Relaxed structures: Fm-3m Au(100) on Ibam Na3AgO2(110)

4 cells of Au(100) on 1 of Na3AgO2(110), with [01-1] along [001]; the film is strained by +3.6% and +0.3% in the plane and −3.6% along its normal. The learned potential PET-MAD placed the film on the substrate, for up to three pairs of terminations. DFT then relaxed up to 6 Å on each side of the interface, with the rest of the substrate held and the rest of the film rigid, and the same atoms of each slab alone.

The interface (Ag10Au24Na30O20), relaxed in r2SCAN+rVV10:
84
Lattice="5.8319 0 0 -2.916 6.0257 0 0 0 50.4" pbc="T T F"
Na 4.107 0.372 7.378
O -0.296 1.925 7.87
Na 1.273 3.345 8.533
Na -1.462 3.701 8.494
O 0.104 5.243 9.059
Ag 2.864 1.202 9.707
Ag -0.078 1.171 9.757
O 2.88 3.207 10.29
Na -1.44 4.91 10.877
Na 1.472 4.893 10.882
O 0.014 0.518 11.734
Na 1.443 2.382 12.124
Na 4.363 2.386 12.119
O -0.006 4.226 12.56
Na -1.458 5.903 13.381
Na 1.458 5.903 13.381
O 2.916 1.617 13.865
Ag 0 3.59 14.54
Ag 2.916 3.59 14.54
O 2.916 5.564 15.214
Na 1.458 1.278 15.698
Na 4.374 1.278 15.698
O 0 2.949 16.524
Na -1.458 4.799 16.953
Na 1.458 4.799 16.953
O 2.916 0.623 17.382
Na 1.458 2.295 18.207
Na 4.374 2.295 18.207
O 2.916 4.035 18.691
Ag 0 6.008 19.366
Ag 2.916 6.008 19.366
O 0 1.955 20.04
Na -1.458 3.695 20.524
Na 1.458 3.695 20.524
O 0 5.367 21.35
Na 1.458 1.191 21.779
Na 4.374 1.191 21.779
O 2.916 3.041 22.207
Na -1.458 4.712 23.033
Na 1.458 4.712 23.033
O 0 0.426 23.517
Ag 0 2.4 24.192
Ag 2.916 2.4 24.192
O 0 4.373 24.866
Na 1.458 0.087 25.35
Na 4.374 0.087 25.35
O 2.921 1.767 26.172
Na -1.446 3.597 26.625
Na 1.465 3.594 26.611
O 2.901 5.457 27.009
Na 1.448 1.099 27.864
Na 4.359 1.111 27.888
O 0.036 2.764 28.491
Ag 0.059 4.751 29.034
Ag 2.948 4.784 28.971
O 2.853 0.723 29.586
Na 1.585 2.552 30.358
Na 4.434 2.131 30.463
O 3.233 3.98 30.856
Na -1.256 5.729 31.189
Au 2.938 4.054 32.983
Au 0.138 1.282 33.148
Au 3.104 1.118 33.217
Au 0.122 4.111 33.157
Au -1.35 5.631 35.026
Au 1.638 2.674 35.137
Au 4.493 2.697 35.138
Au 1.653 5.622 35.059
Au 3.074 1.103 37.048
Au 0.16 1.155 37.044
Au 0.151 4.174 37.071
Au 3.07 4.183 37.093
Au 1.614 2.655 39.034
Au 4.53 2.655 39.034
Au -1.302 5.668 39.034
Au 1.614 5.668 39.034
Au 0.152 1.143 41.035
Au 3.068 1.143 41.035
Au 0.152 4.155 41.035
Au 3.068 4.155 41.035
Au 1.612 2.651 42.995
Au 4.528 2.651 42.995
Au -1.304 5.663 42.995
Au 1.612 5.663 42.995

The strained slab of Fm-3m Au(100) alone (Au24), relaxed in r2SCAN+rVV10:
24
Lattice="5.8319 0 0 -2.916 6.0257 0 0 0 23.04" pbc="T T F"
Au 0.148 1.147 6.624
Au 3.066 1.154 6.625
Au 0.149 4.158 6.625
Au 3.065 4.165 6.624
Au 1.605 2.655 8.566
Au 4.521 2.656 8.566
Au -1.309 5.669 8.563
Au 1.603 5.668 8.564
Au 0.144 1.149 10.54
Au 3.061 1.15 10.541
Au 0.144 4.162 10.541
Au 3.061 4.164 10.54
Au 1.601 2.656 12.514
Au 4.517 2.656 12.514
Au -1.315 5.669 12.514
Au 1.601 5.669 12.514
Au 0.139 1.143 14.515
Au 3.055 1.143 14.515
Au 0.139 4.156 14.515
Au 3.055 4.156 14.515
Au 1.599 2.651 16.474
Au 4.515 2.651 16.474
Au -1.317 5.664 16.474
Au 1.599 5.664 16.474
